Relaxed surfaces of WSe2 (P-6m2)

Miller indices refer to the conventional cell with roughly a = 3.3 Å, c = 13.2 Å. A slab's termination, or an adsorbate's site, needn't be the most stable one. Unless it was free, the lattice is the bulk crystal's, which may come from another functional.

A (11-28) slab (80 Se and 40 W atoms), relaxed in r2SCAN+rVV10:
120
Lattice="11.4386 0 0 0 18.6487 0 0 0 26.422" pbc="T T F"
Se 2.133 0.691 6.829
Se 5.975 10.088 6.9
Se 7.768 0.299 7.214
Se 2.892 6.977 7.331
Se 0.17 9.699 7.285
Se 10.49 16.236 7.293
Se 8.559 7.72 7.523
Se 4.72 16.978 7.473
W 4.107 9.024 7.838
W 0.266 18.288 7.781
Se 5.701 5.804 8.507
Se 0.003 5.891 8.476
Se 1.86 15.069 8.475
Se 7.606 15.159 8.45
W 2.379 17.438 8.62
W 8.654 17.431 8.618
W 1.054 8.159 8.666
W 6.219 8.171 8.675
Se 8.549 9.325 9.232
Se 4.708 18.599 9.167
Se 2.841 4.621 9.725
Se 8.587 4.71 9.678
Se 10.44 13.902 9.714
Se 4.753 13.989 9.66
W 5.766 16.284 9.748
Se 10.491 0.061 9.838
W 3.803 6.942 9.824
W 9.603 7.002 9.79
W 11.401 16.222 9.784
Se 2.89 9.429 9.895
W 2.847 15.154 10.849
Se 5.736 3.504 10.865
Se 11.43 3.512 10.861
W 0.964 5.857 10.876
W 6.682 5.863 10.886
Se 0.012 8.256 10.936
Se 1.897 12.799 10.864
Se 7.591 12.803 10.862
W 8.562 15.15 10.853
Se 7.611 17.551 10.887
Se 5.682 8.226 11.032
Se 1.843 17.517 10.976
Se 2.858 2.313 12.017
Se 8.582 2.319 12.017
W 9.511 4.672 12.044
Se 4.754 11.63 12.033
Se 10.455 11.622 12.032
W 5.678 13.985 12.029
W 11.409 13.958 12.046
Se 4.744 16.342 12.03
W 3.809 4.649 12.06
Se 2.837 6.972 12.139
Se 8.583 7.034 12.077
Se 10.438 16.281 12.101
Se 5.727 1.143 13.179
Se 11.431 1.137 13.201
W 0.95 3.478 13.211
W 6.683 3.478 13.211
Se 5.727 5.813 13.243
Se 11.431 5.819 13.221
Se 1.896 10.467 13.22
Se 7.597 10.46 13.218
W 2.851 12.802 13.211
W 8.549 12.802 13.211
Se 1.896 15.136 13.202
Se 7.597 15.144 13.204
Se 10.438 9.323 14.321
Se 2.837 18.632 14.283
Se 8.583 18.57 14.345
W 3.809 2.306 14.362
W 9.511 2.283 14.378
Se 2.858 4.642 14.405
Se 8.582 4.636 14.405
Se 4.744 9.262 14.392
W 5.678 11.619 14.393
W 11.409 11.646 14.376
Se 4.754 13.974 14.389
Se 10.455 13.982 14.39
Se 1.843 8.087 15.446
Se 5.682 17.378 15.39
W 0.964 1.098 15.545
W 6.682 1.092 15.536
Se 7.611 8.053 15.535
Se 0.012 17.348 15.486
Se 11.43 3.443 15.561
Se 5.736 3.451 15.557
W 2.847 10.45 15.573
W 8.562 10.454 15.569
Se 1.897 12.805 15.558
Se 7.591 12.801 15.56
Se 2.89 16.175 16.527
W 3.803 0.013 16.598
Se 10.491 6.894 16.584
W 11.401 9.382 16.638
W 9.603 18.602 16.632
Se 8.587 2.245 16.744
Se 2.841 2.334 16.697
W 5.766 9.32 16.674
Se 10.44 11.702 16.708
Se 4.753 11.615 16.762
Se 8.549 16.279 17.19
Se 4.708 7.005 17.254
W 6.219 17.433 17.747
W 2.379 8.166 17.802
W 8.654 8.173 17.804
W 1.054 17.445 17.756
Se 0.003 1.065 17.946
Se 5.701 1.151 17.915
Se 1.86 10.535 17.947
Se 7.606 10.445 17.972
W 0.266 7.316 18.641
W 4.107 16.58 18.584
Se 4.72 8.626 18.949
Se 8.559 17.884 18.899
Se 10.49 9.368 19.129
Se 0.17 15.905 19.137
Se 2.892 18.627 19.091
Se 7.768 6.657 19.208
Se 5.975 15.516 19.522
Se 2.133 6.264 19.593
